Relaxed structures from a DFT study of the reaction SiH2Cl* → SiH2* + Cl* (decomposition of an adsorbed fragment; the group's Cl moves to a surface Ge atom that is three or more bonds from its site, and its Si atom bonds to a surface Ge atom that is two bonds from its site) at the two atoms of one dimer (Ge-SiH2Cl and Sn-Cl) on otherwise clean Ge(001)-2×1

They can include metastable forms and reference structures, such as a clean host or a free molecule. Learned potentials proposed many of the starting structures, and made any amorphous part.

A slab (Cl2Ge111H34SiSn), relaxed in r2SCAN+rVV10 with the first 64 atoms held:
149
Lattice="16.001 0 0 0 16.001 0 0 0 25" pbc="T T F"
H 2 0.829 6
H 6 0.829 6
H 10.001 0.829 6
H 14.001 0.829 6
H 2 3.171 6
H 6 3.171 6
H 10.001 3.171 6
H 14.001 3.171 6
H 2 4.829 6
H 6 4.829 6
H 10.001 4.829 6
H 14.001 4.829 6
H 2 7.171 6
H 6 7.171 6
H 10.001 7.171 6
H 14.001 7.171 6
H 2 8.83 6
H 6 8.83 6
H 10.001 8.83 6
H 14.001 8.83 6
H 2 11.172 6
H 6 11.172 6
H 10.001 11.172 6
H 14.001 11.172 6
H 2 12.83 6
H 6 12.83 6
H 10.001 12.83 6
H 14.001 12.83 6
H 2 15.172 6
H 6 15.172 6
H 10.001 15.172 6
H 14.001 15.172 6
Ge 2 2 7
Ge 6 2 7
Ge 10.001 2 7
Ge 14.001 2 7
Ge 2 6 7
Ge 6 6 7
Ge 10.001 6 7
Ge 14.001 6 7
Ge 2 10.001 7
Ge 6 10.001 7
Ge 10.001 10.001 7
Ge 14.001 10.001 7
Ge 2 14.001 7
Ge 6 14.001 7
Ge 10.001 14.001 7
Ge 14.001 14.001 7
Ge 0 2 8.414
Ge 4 2 8.414
Ge 8.001 2 8.414
Ge 12.001 2 8.414
Ge 0 6 8.414
Ge 4 6 8.414
Ge 8.001 6 8.414
Ge 12.001 6 8.414
Ge 0 10.001 8.414
Ge 4 10.001 8.414
Ge 8.001 10.001 8.414
Ge 12.001 10.001 8.414
Ge 0 14.001 8.414
Ge 4 14.001 8.414
Ge 8.001 14.001 8.414
Ge 12.001 14.001 8.414
Ge 4.012 0 9.827
Ge 7.936 0.001 9.825
Ge 12.006 0.001 9.832
Ge 15.935 0 9.823
Ge 4.056 3.996 9.817
Ge 7.987 3.997 9.818
Ge 12.064 3.997 9.821
Ge 15.991 3.998 9.82
Ge 4.014 8.001 9.823
Ge 7.962 8.001 9.832
Ge 12.027 8.004 9.822
Ge 15.936 8.001 9.831
Ge 4.055 12.003 9.819
Ge 7.985 12.003 9.82
Ge 12.056 11.999 9.828
Ge 15.987 12.003 9.821
Ge 1.964 0.001 11.144
Ge 2.032 4.001 11.145
Ge 10.028 4.003 11.135
Ge 1.97 8 11.148
Ge 2.029 12.003 11.145
Ge 9.957 0.008 11.162
Ge 9.999 8.009 11.16
Ge 10.019 11.994 11.151
Ge 5.97 0 11.332
Ge 13.97 0.001 11.33
Ge 6.022 3.983 11.309
Ge 14.038 3.994 11.32
Ge 5.981 8.001 11.316
Ge 13.97 8 11.347
Ge 6.023 12.011 11.315
Ge 14.033 12.004 11.323
Ge 1.997 2.001 12.534
Ge 9.996 2.019 12.549
Ge 2.007 6 12.54
Ge 10.073 5.991 12.512
Ge 1.998 10.003 12.534
Ge 1.998 14.002 12.536
Ge 10.002 13.997 12.54
Ge 10.041 10.01 12.552
Ge 5.978 5.985 12.749
Ge 5.998 2 12.795
Ge 14 1.999 12.791
Ge 14.01 5.977 12.791
Ge 5.974 10.01 12.765
Ge 14.002 10.021 12.797
Ge 5.995 13.999 12.791
Ge 14.002 14.002 12.788
Ge 8.103 6.011 13.996
Ge 0.086 1.87 14.131
Ge 8.078 1.869 14.148
Ge 3.909 2.128 14.128
Ge 11.916 2.123 14.134
Ge 11.931 5.767 14.114
Ge 3.923 5.863 14.135
Ge 0.092 6.123 14.131
Ge 0.088 9.87 14.132
Ge 8.067 9.984 14.084
Ge 3.908 10.131 14.13
Ge 11.921 10.219 14.128
Ge 3.911 13.869 14.131
Ge 11.918 13.893 14.131
Ge 0.085 14.128 14.131
Ge 8.081 14.139 14.132
Ge 11.006 0.007 14.897
Ge 0.992 3.996 14.923
Ge 3.019 7.995 14.914
Ge 0.986 11.999 14.919
Ge 3.01 15.999 14.915
Ge 9.02 3.968 14.977
Ge 9.037 12.056 14.959
Ge 8.661 7.97 15.354
Sn 11.341 7.986 15.381
Ge 8.623 -0.001 15.744
Ge 0.626 7.996 15.747
Ge 3.38 12.001 15.748
Ge 0.621 15.999 15.744
Ge 3.387 3.994 15.753
Ge 11.429 3.96 15.787
Ge 11.429 12.051 15.774
H 6.076 7.693 17.26
Si 7.547 7.549 17.402
Cl 11.965 7.98 17.671
Cl 7.918 5.56 17.866
H 8.029 8.363 18.541

A slab (Cl2Ge111H34SiSn), relaxed in r2SCAN+rVV10 with the first 64 atoms held:
149
Lattice="16.001 0 0 0 16.001 0 0 0 25" pbc="T T F"
H 2 0.829 6
H 6 0.829 6
H 10.001 0.829 6
H 14.001 0.829 6
H 2 3.171 6
H 6 3.171 6
H 10.001 3.171 6
H 14.001 3.171 6
H 2 4.829 6
H 6 4.829 6
H 10.001 4.829 6
H 14.001 4.829 6
H 2 7.171 6
H 6 7.171 6
H 10.001 7.171 6
H 14.001 7.171 6
H 2 8.83 6
H 6 8.83 6
H 10.001 8.83 6
H 14.001 8.83 6
H 2 11.172 6
H 6 11.172 6
H 10.001 11.172 6
H 14.001 11.172 6
H 2 12.83 6
H 6 12.83 6
H 10.001 12.83 6
H 14.001 12.83 6
H 2 15.172 6
H 6 15.172 6
H 10.001 15.172 6
H 14.001 15.172 6
Ge 2 2 7
Ge 6 2 7
Ge 10.001 2 7
Ge 14.001 2 7
Ge 2 6 7
Ge 6 6 7
Ge 10.001 6 7
Ge 14.001 6 7
Ge 2 10.001 7
Ge 6 10.001 7
Ge 10.001 10.001 7
Ge 14.001 10.001 7
Ge 2 14.001 7
Ge 6 14.001 7
Ge 10.001 14.001 7
Ge 14.001 14.001 7
Ge 0 2 8.414
Ge 4 2 8.414
Ge 8.001 2 8.414
Ge 12.001 2 8.414
Ge 0 6 8.414
Ge 4 6 8.414
Ge 8.001 6 8.414
Ge 12.001 6 8.414
Ge 0 10.001 8.414
Ge 4 10.001 8.414
Ge 8.001 10.001 8.414
Ge 12.001 10.001 8.414
Ge 0 14.001 8.414
Ge 4 14.001 8.414
Ge 8.001 14.001 8.414
Ge 12.001 14.001 8.414
Ge 4.012 0 9.827
Ge 7.936 0.001 9.826
Ge 12.006 0.001 9.832
Ge 15.935 0.001 9.823
Ge 4.056 3.996 9.817
Ge 7.987 3.997 9.818
Ge 12.065 3.997 9.821
Ge 15.991 3.998 9.821
Ge 4.014 8.001 9.823
Ge 7.962 8.001 9.832
Ge 12.027 8.004 9.822
Ge 15.936 8.001 9.83
Ge 4.056 12.003 9.819
Ge 7.985 12.003 9.82
Ge 12.056 12 9.828
Ge 15.987 12.003 9.821
Ge 1.964 0.001 11.145
Ge 2.032 4.001 11.145
Ge 10.028 4.003 11.135
Ge 1.97 7.999 11.148
Ge 2.029 12.002 11.145
Ge 9.958 0.007 11.161
Ge 9.999 8.008 11.16
Ge 10.019 11.993 11.151
Ge 5.97 0 11.332
Ge 13.97 0.002 11.33
Ge 6.023 3.983 11.309
Ge 14.038 3.995 11.321
Ge 5.981 8.001 11.316
Ge 13.969 8.001 11.347
Ge 6.024 12.01 11.315
Ge 14.033 12.004 11.323
Ge 1.998 2.001 12.534
Ge 9.996 2.018 12.548
Ge 2.008 5.999 12.54
Ge 10.074 5.991 12.512
Ge 1.999 10.002 12.534
Ge 1.997 14.001 12.535
Ge 10.002 13.995 12.539
Ge 10.042 10.009 12.551
Ge 5.98 5.985 12.749
Ge 5.998 2 12.795
Ge 14.001 2 12.791
Ge 14.01 5.978 12.791
Ge 5.975 10.01 12.766
Ge 14.002 10.021 12.797
Ge 5.996 13.999 12.791
Ge 14.003 14.003 12.787
Ge 8.103 6.011 13.997
Ge 0.087 1.871 14.131
Ge 8.079 1.869 14.147
Ge 3.911 2.13 14.129
Ge 11.916 2.122 14.134
Ge 11.931 5.769 14.115
Ge 3.925 5.865 14.135
Ge 0.092 6.125 14.13
Ge 0.088 9.87 14.131
Ge 8.068 9.984 14.081
Ge 3.909 10.132 14.13
Ge 11.921 10.219 14.128
Ge 3.911 13.871 14.129
Ge 11.918 13.893 14.129
Ge 0.085 14.129 14.132
Ge 8.081 14.138 14.132
Ge 3.011 0 14.915
Ge 11.008 0.007 14.897
Ge 0.994 3.998 14.921
Ge 3.021 7.996 14.914
Ge 0.987 11.999 14.919
Ge 9.021 3.967 14.976
Ge 9.038 12.055 14.959
Ge 8.66 7.971 15.355
Sn 11.339 7.988 15.384
Ge 0.622 0 15.745
Ge 8.625 -0.002 15.744
Ge 0.627 7.997 15.747
Ge 3.381 12.003 15.746
Ge 3.389 3.996 15.753
Ge 11.431 3.96 15.786
Ge 11.43 12.052 15.773
H 6.044 7.713 17.213
Si 7.512 7.566 17.387
Cl 11.969 7.982 17.673
Cl 7.868 5.581 17.874
H 7.972 8.39 18.527

A slab (Cl2Ge111H36SiSn), relaxed in r2SCAN+rVV10 with the first 64 atoms held:
151
Lattice="16.001 0 0 0 16.001 0 0 0 25" pbc="T T F"
H 2 0.829 6
H 6 0.829 6
H 10.001 0.829 6
H 14.001 0.829 6
H 2 3.171 6
H 6 3.171 6
H 10.001 3.171 6
H 14.001 3.171 6
H 2 4.829 6
H 6 4.829 6
H 10.001 4.829 6
H 14.001 4.829 6
H 2 7.171 6
H 6 7.171 6
H 10.001 7.171 6
H 14.001 7.171 6
H 2 8.83 6
H 6 8.83 6
H 10.001 8.83 6
H 14.001 8.83 6
H 2 11.172 6
H 6 11.172 6
H 10.001 11.172 6
H 14.001 11.172 6
H 2 12.83 6
H 6 12.83 6
H 10.001 12.83 6
H 14.001 12.83 6
H 2 15.172 6
H 6 15.172 6
H 10.001 15.172 6
H 14.001 15.172 6
Ge 2 2 7
Ge 6 2 7
Ge 10.001 2 7
Ge 14.001 2 7
Ge 2 6 7
Ge 6 6 7
Ge 10.001 6 7
Ge 14.001 6 7
Ge 2 10.001 7
Ge 6 10.001 7
Ge 10.001 10.001 7
Ge 14.001 10.001 7
Ge 2 14.001 7
Ge 6 14.001 7
Ge 10.001 14.001 7
Ge 14.001 14.001 7
Ge 0 2 8.414
Ge 4 2 8.414
Ge 8.001 2 8.414
Ge 12.001 2 8.414
Ge 0 6 8.414
Ge 4 6 8.414
Ge 8.001 6 8.414
Ge 12.001 6 8.414
Ge 0 10.001 8.414
Ge 4 10.001 8.414
Ge 8.001 10.001 8.414
Ge 12.001 10.001 8.414
Ge 0 14.001 8.414
Ge 4 14.001 8.414
Ge 8.001 14.001 8.414
Ge 12.001 14.001 8.414
Ge 4.016 0.004 9.841
Ge 7.957 0.004 9.831
Ge 12.01 0.006 9.841
Ge 15.932 0.001 9.829
Ge 4.041 3.991 9.809
Ge 7.974 3.996 9.806
Ge 12.059 3.982 9.809
Ge 15.987 3.991 9.817
Ge 4.026 8.007 9.818
Ge 7.964 8.005 9.826
Ge 12.046 8.019 9.806
Ge 15.965 8.004 9.822
Ge 4.048 11.999 9.827
Ge 7.978 11.997 9.826
Ge 12.022 11.994 9.847
Ge 15.964 12.006 9.825
Ge 2.021 4.002 11.143
Ge 10.017 3.965 11.102
Ge 1.993 7.998 11.149
Ge 10.018 8.045 11.122
Ge 2.009 11.999 11.14
Ge 9.969 0.023 11.187
Ge 9.981 11.975 11.202
Ge 1.961 15.999 11.16
Ge 5.998 0.013 11.343
Ge 6.006 3.988 11.29
Ge 14.029 3.965 11.308
Ge 5.986 8.011 11.316
Ge 13.999 8.016 11.319
Ge 6.026 11.989 11.328
Ge 14.006 12.022 11.338
Ge 13.973 15.999 11.351
Ge 10.134 5.999 12.363
Ge 1.994 2.007 12.543
Ge 2.069 5.992 12.522
Ge 2.028 10.008 12.515
Ge 1.999 13.99 12.546
Ge 10.054 14.005 12.545
Ge 9.985 2.031 12.585
Ge 9.991 9.972 12.63
Ge 5.986 5.984 12.717
Ge 14.052 5.978 12.718
Ge 5.997 2.022 12.809
Ge 13.968 1.999 12.824
Ge 5.981 9.999 12.814
Ge 13.98 10.02 12.79
Ge 5.981 13.998 12.778
Ge 13.96 14.006 12.834
Ge 8.198 5.989 13.752
Ge 11.964 5.895 13.986
Ge 0.076 1.858 14.144
Ge 3.909 2.14 14.14
Ge 3.935 5.875 14.119
Ge 0.123 6.014 14.064
Ge 0.095 9.977 14.076
Ge 3.881 10.13 14.114
Ge 3.912 13.868 14.144
Ge 8.077 13.992 14.117
Ge 0.075 14.139 14.138
Ge 11.856 1.917 14.157
Ge 8.061 2.126 14.223
Ge 11.912 10.193 14.163
Ge 11.87 14.028 14.194
Ge 8.026 9.868 14.255
Ge 3.017 0.004 14.921
Ge 9.125 0.034 14.992
Ge 1.056 3.942 14.952
Ge 9.122 11.953 15.005
Ge 1.042 12.054 14.952
Ge 3.332 8.001 15.222
Ge 11.274 3.991 15.323
Ge 0.825 7.994 15.33
Ge 8.782 4.246 15.375
Ge 8.621 7.713 15.433
Sn 11.283 7.967 15.404
Ge 11.493 12.086 15.749
Ge 0.629 15.996 15.749
Ge 11.487 15.992 15.72
Ge 3.447 4.017 15.766
Ge 3.43 11.987 15.767
H 11.821 4.102 16.755
H 6.385 5.818 16.812
H 0.292 7.983 16.769
Si 7.867 5.919 16.922
Cl 4.038 8.028 17.303
Cl 12.129 7.758 17.611
H 8.259 5.932 18.357

A slab (Cl2Ge111H34SiSn), relaxed in r2SCAN+rVV10 with the first 64 atoms held:
149
Lattice="16.001 0 0 0 16.001 0 0 0 25" pbc="T T F"
H 2 0.829 6
H 6 0.829 6
H 10.001 0.829 6
H 14.001 0.829 6
H 2 3.171 6
H 6 3.171 6
H 10.001 3.171 6
H 14.001 3.171 6
H 2 4.829 6
H 6 4.829 6
H 10.001 4.829 6
H 14.001 4.829 6
H 2 7.171 6
H 6 7.171 6
H 10.001 7.171 6
H 14.001 7.171 6
H 2 8.83 6
H 6 8.83 6
H 10.001 8.83 6
H 14.001 8.83 6
H 2 11.172 6
H 6 11.172 6
H 10.001 11.172 6
H 14.001 11.172 6
H 2 12.83 6
H 6 12.83 6
H 10.001 12.83 6
H 14.001 12.83 6
H 2 15.172 6
H 6 15.172 6
H 10.001 15.172 6
H 14.001 15.172 6
Ge 2 2 7
Ge 6 2 7
Ge 10.001 2 7
Ge 14.001 2 7
Ge 2 6 7
Ge 6 6 7
Ge 10.001 6 7
Ge 14.001 6 7
Ge 2 10.001 7
Ge 6 10.001 7
Ge 10.001 10.001 7
Ge 14.001 10.001 7
Ge 2 14.001 7
Ge 6 14.001 7
Ge 10.001 14.001 7
Ge 14.001 14.001 7
Ge 0 2 8.414
Ge 4 2 8.414
Ge 8.001 2 8.414
Ge 12.001 2 8.414
Ge 0 6 8.414
Ge 4 6 8.414
Ge 8.001 6 8.414
Ge 12.001 6 8.414
Ge 0 10.001 8.414
Ge 4 10.001 8.414
Ge 8.001 10.001 8.414
Ge 12.001 10.001 8.414
Ge 0 14.001 8.414
Ge 4 14.001 8.414
Ge 8.001 14.001 8.414
Ge 12.001 14.001 8.414
Ge 4.018 0.003 9.839
Ge 7.96 0.006 9.834
Ge 12.008 0.007 9.842
Ge 15.934 0 9.827
Ge 4.039 3.992 9.811
Ge 7.974 3.995 9.808
Ge 12.058 3.981 9.811
Ge 15.988 3.992 9.818
Ge 4.023 8.008 9.818
Ge 7.961 8.005 9.825
Ge 12.044 8.019 9.806
Ge 15.963 8.004 9.823
Ge 4.046 11.997 9.828
Ge 7.978 11.997 9.823
Ge 12.022 11.994 9.846
Ge 15.966 12.005 9.826
Ge 2.019 4.005 11.15
Ge 10.018 3.965 11.109
Ge 10.016 8.048 11.12
Ge 2.007 11.999 11.146
Ge 9.972 0.027 11.198
Ge 1.99 7.999 11.152
Ge 9.981 11.974 11.197
Ge 1.963 15.999 11.155
Ge 5.997 0.012 11.342
Ge 6.007 3.985 11.289
Ge 14.03 3.963 11.308
Ge 5.982 8.013 11.314
Ge 13.996 8.015 11.318
Ge 6.027 11.991 11.326
Ge 14.006 12.022 11.335
Ge 13.974 15.995 11.347
Ge 10.13 6.001 12.362
Ge 1.995 2.004 12.54
Ge 2.079 6.002 12.536
Ge 2.037 10 12.527
Ge 1.999 13.995 12.544
Ge 10.053 14.001 12.541
Ge 9.979 2.044 12.612
Ge 9.99 9.973 12.626
Ge 5.987 5.984 12.711
Ge 14.045 5.978 12.717
Ge 5.995 2.019 12.81
Ge 13.977 1.995 12.82
Ge 5.987 10.002 12.811
Ge 13.973 10.019 12.787
Ge 5.98 13.998 12.777
Ge 13.962 14.004 12.831
Ge 8.193 5.999 13.75
Ge 11.965 5.863 13.991
Ge 0.08 1.854 14.14
Ge 3.906 2.14 14.137
Ge 3.951 5.869 14.127
Ge 0.109 6.024 14.07
Ge 0.08 9.969 14.084
Ge 3.895 10.138 14.119
Ge 3.912 13.867 14.143
Ge 8.078 13.996 14.113
Ge 0.075 14.141 14.134
Ge 11.879 1.904 14.168
Ge 8.044 2.137 14.248
Ge 11.908 10.185 14.16
Ge 11.87 14.012 14.186
Ge 8.029 9.872 14.252
Ge 3.016 0.003 14.919
Ge 1.048 3.947 14.938
Ge 1.034 12.049 14.939
Ge 9.121 0.044 14.985
Ge 9.125 11.958 15.003
Ge 3.365 8.002 15.221
Ge 11.296 3.976 15.377
Ge 8.787 4.26 15.377
Ge 8.621 7.718 15.432
Ge 0.828 7.995 15.36
Sn 11.286 7.951 15.391
Ge 11.496 12.077 15.747
Ge 0.629 15.995 15.749
Ge 11.485 15.973 15.707
Ge 3.436 4.012 15.766
Ge 3.421 11.991 15.767
H 6.374 5.83 16.795
Si 7.854 5.928 16.917
Cl 4.101 8.038 17.291
Cl 12.123 7.771 17.604
H 8.237 5.947 18.355

A slab (Cl2Ge111H34SiSn), relaxed in r2SCAN+rVV10 with the first 64 atoms held:
149
Lattice="16.001 0 0 0 16.001 0 0 0 25" pbc="T T F"
H 2 0.829 6
H 6 0.829 6
H 10.001 0.829 6
H 14.001 0.829 6
H 2 3.171 6
H 6 3.171 6
H 10.001 3.171 6
H 14.001 3.171 6
H 2 4.829 6
H 6 4.829 6
H 10.001 4.829 6
H 14.001 4.829 6
H 2 7.171 6
H 6 7.171 6
H 10.001 7.171 6
H 14.001 7.171 6
H 2 8.83 6
H 6 8.83 6
H 10.001 8.83 6
H 14.001 8.83 6
H 2 11.172 6
H 6 11.172 6
H 10.001 11.172 6
H 14.001 11.172 6
H 2 12.83 6
H 6 12.83 6
H 10.001 12.83 6
H 14.001 12.83 6
H 2 15.172 6
H 6 15.172 6
H 10.001 15.172 6
H 14.001 15.172 6
Ge 2 2 7
Ge 6 2 7
Ge 10.001 2 7
Ge 14.001 2 7
Ge 2 6 7
Ge 6 6 7
Ge 10.001 6 7
Ge 14.001 6 7
Ge 2 10.001 7
Ge 6 10.001 7
Ge 10.001 10.001 7
Ge 14.001 10.001 7
Ge 2 14.001 7
Ge 6 14.001 7
Ge 10.001 14.001 7
Ge 14.001 14.001 7
Ge 0 2 8.414
Ge 4 2 8.414
Ge 8.001 2 8.414
Ge 12.001 2 8.414
Ge 0 6 8.414
Ge 4 6 8.414
Ge 8.001 6 8.414
Ge 12.001 6 8.414
Ge 0 10.001 8.414
Ge 4 10.001 8.414
Ge 8.001 10.001 8.414
Ge 12.001 10.001 8.414
Ge 0 14.001 8.414
Ge 4 14.001 8.414
Ge 8.001 14.001 8.414
Ge 12.001 14.001 8.414
Ge 4.048 4.004 9.821
Ge 7.973 4.002 9.825
Ge 12.029 4.007 9.847
Ge 15.979 4.001 9.821
Ge 4.018 7.992 9.821
Ge 7.972 7.997 9.835
Ge 12.054 7.985 9.806
Ge 15.946 7.997 9.828
Ge 4.038 12.006 9.802
Ge 7.971 12.019 9.826
Ge 12.073 12.029 9.828
Ge 15.998 12.002 9.811
Ge 4.017 15.994 9.833
Ge 7.943 15.997 9.83
Ge 12.011 15.989 9.835
Ge 15.935 15.998 9.825
Ge 1.966 0.001 11.147
Ge 2.021 4.002 11.145
Ge 1.976 7.997 11.149
Ge 10.038 7.96 11.124
Ge 2.028 11.993 11.147
Ge 10.024 12.038 11.137
Ge 9.966 0.001 11.17
Ge 9.981 4.075 11.185
Ge 6.012 4.011 11.321
Ge 14.022 4.008 11.322
Ge 5.981 7.975 11.311
Ge 13.985 7.982 11.338
Ge 5.991 11.993 11.29
Ge 14.053 11.988 11.309
Ge 5.985 15.983 11.344
Ge 13.969 15.991 11.339
Ge 10.146 10.002 12.388
Ge 1.992 2.001 12.536
Ge 9.999 2.022 12.506
Ge 1.99 5.997 12.543
Ge 2.026 9.996 12.542
Ge 1.982 13.997 12.528
Ge 9.983 6.044 12.633
Ge 5.989 9.993 12.716
Ge 9.933 14.064 12.679
Ge 5.954 2.003 12.767
Ge 14.002 2.005 12.776
Ge 5.999 5.996 12.813
Ge 13.971 5.982 12.809
Ge 14.025 10 12.77
Ge 5.955 13.958 12.799
Ge 14.013 13.97 12.784
Ge 8.196 9.951 13.755
Ge 8.061 2.042 14.048
Ge 0.078 1.875 14.125
Ge 3.896 2.134 14.14
Ge 11.904 2.153 14.089
Ge 3.907 5.86 14.131
Ge 0.069 6.129 14.131
Ge 0.099 9.861 14.121
Ge 3.947 10.12 14.135
Ge 11.938 10.179 14.052
Ge 3.877 13.853 14.133
Ge 0.086 14.114 14.134
Ge 11.896 5.759 14.156
Ge 8.06 6.04 14.215
Ge 11.949 13.732 14.156
Ge 7.947 13.701 14.295
Ge 0.979 4.004 14.919
Ge 3.02 7.994 14.913
Ge 0.993 11.983 14.922
Ge 8.816 15.888 14.919
Ge 11.293 15.936 14.874
Ge 3.002 15.997 14.912
Ge 8.908 3.987 15.376
Sn 11.279 8.013 15.361
Ge 8.603 8.193 15.416
Ge 8.865 11.64 15.412
Ge 0.624 7.998 15.747
Ge 0.611 15.999 15.736
Ge 11.455 3.924 15.824
Ge 3.373 4.001 15.762
Ge 11.416 11.903 15.778
Ge 3.387 11.984 15.755
H 6.331 10.075 16.724
Si 7.811 9.978 16.89
Cl 7.865 3.862 17.311
Cl 12.087 8.194 17.589
H 8.129 9.94 18.344

A slab (Cl2Ge111H34SiSn), relaxed in r2SCAN+rVV10 with the first 64 atoms held:
149
Lattice="16.001 0 0 0 16.001 0 0 0 25" pbc="T T F"
H 2 0.829 6
H 6 0.829 6
H 10.001 0.829 6
H 14.001 0.829 6
H 2 3.171 6
H 6 3.171 6
H 10.001 3.171 6
H 14.001 3.171 6
H 2 4.829 6
H 6 4.829 6
H 10.001 4.829 6
H 14.001 4.829 6
H 2 7.171 6
H 6 7.171 6
H 10.001 7.171 6
H 14.001 7.171 6
H 2 8.83 6
H 6 8.83 6
H 10.001 8.83 6
H 14.001 8.83 6
H 2 11.172 6
H 6 11.172 6
H 10.001 11.172 6
H 14.001 11.172 6
H 2 12.83 6
H 6 12.83 6
H 10.001 12.83 6
H 14.001 12.83 6
H 2 15.172 6
H 6 15.172 6
H 10.001 15.172 6
H 14.001 15.172 6
Ge 2 2 7
Ge 6 2 7
Ge 10.001 2 7
Ge 14.001 2 7
Ge 2 6 7
Ge 6 6 7
Ge 10.001 6 7
Ge 14.001 6 7
Ge 2 10.001 7
Ge 6 10.001 7
Ge 10.001 10.001 7
Ge 14.001 10.001 7
Ge 2 14.001 7
Ge 6 14.001 7
Ge 10.001 14.001 7
Ge 14.001 14.001 7
Ge 0 2 8.414
Ge 4 2 8.414
Ge 8.001 2 8.414
Ge 12.001 2 8.414
Ge 0 6 8.414
Ge 4 6 8.414
Ge 8.001 6 8.414
Ge 12.001 6 8.414
Ge 0 10.001 8.414
Ge 4 10.001 8.414
Ge 8.001 10.001 8.414
Ge 12.001 10.001 8.414
Ge 0 14.001 8.414
Ge 4 14.001 8.414
Ge 8.001 14.001 8.414
Ge 12.001 14.001 8.414
Ge 15.952 0.002 9.818
Ge 4.048 4.004 9.832
Ge 7.976 4.001 9.838
Ge 15.982 3.998 9.825
Ge 3.998 7.992 9.816
Ge 7.942 7.997 9.827
Ge 12.045 7.982 9.813
Ge 15.96 7.996 9.823
Ge 0.008 12.01 9.81
Ge 4.035 12.011 9.811
Ge 7.957 12.006 9.808
Ge 12.075 12.015 9.803
Ge 4.022 15.999 9.828
Ge 7.948 15.991 9.843
Ge 12.015 15.992 9.84
Ge 12.039 4.009 9.851
Ge 1.977 0.005 11.146
Ge 10.004 7.923 11.114
Ge 10.025 12.016 11.075
Ge 2.014 4.013 11.158
Ge 9.999 4.017 11.202
Ge 1.973 7.999 11.165
Ge 2.023 11.99 11.163
Ge 9.979 15.964 11.2
Ge 13.985 0.023 11.325
Ge 6.02 4.014 11.345
Ge 14.025 4.012 11.337
Ge 5.955 7.985 11.306
Ge 13.995 7.98 11.326
Ge 5.992 12.022 11.301
Ge 14.049 12.015 11.29
Ge 5.979 15.999 11.35
Ge 10.074 9.986 12.347
Ge 1.995 2.001 12.532
Ge 2.011 5.997 12.549
Ge 2.046 10.001 12.55
Ge 1.993 14.007 12.528
Ge 9.984 1.987 12.57
Ge 9.976 6.013 12.646
Ge 9.904 13.911 12.6
Ge 5.914 10.007 12.703
Ge 14.131 10.023 12.722
Ge 5.97 2.01 12.801
Ge 14.025 2.011 12.806
Ge 5.937 6.016 12.82
Ge 14.031 5.994 12.826
Ge 5.974 13.994 12.816
Ge 14.07 14.008 12.759
Ge 8.118 10.014 13.735
Ge 11.998 10.074 13.925
Ge 0.109 1.891 14.149
Ge 8.059 1.9 14.144
Ge 3.892 2.149 14.146
Ge 3.856 5.928 14.146
Ge 3.899 10.076 14.148
Ge 3.887 13.867 14.137
Ge 11.972 14.101 14.106
Ge 11.93 2.175 14.151
Ge 11.921 5.838 14.151
Ge 7.988 6.129 14.246
Ge 0.115 6.173 14.165
Ge 0.146 9.844 14.155
Ge 0.116 14.134 14.157
Ge 8.031 14.064 14.232
Ge 3.01 0.008 14.924
Ge 10.892 0.126 14.935
Ge 1.015 4.032 14.916
Ge 1.024 11.989 14.91
Ge 11.017 12.042 14.895
Ge 9.006 4.012 15.002
Ge 3.177 8.005 15.293
Ge 8.558 11.833 15.332
Sn 11.235 8.055 15.401
Ge 8.583 8.301 15.413
Ge 3.392 4.032 15.746
Ge 3.404 11.982 15.735
Ge 0.62 0.016 15.763
Ge 8.538 0.01 15.779
Ge 11.404 4.004 15.786
Ge 0.635 8.011 15.834
Si 7.923 10.079 16.95
H 6.44 10.189 16.993
Cl 4.209 7.974 17.256
Cl 12.051 8.355 17.607
H 8.477 10.104 18.33
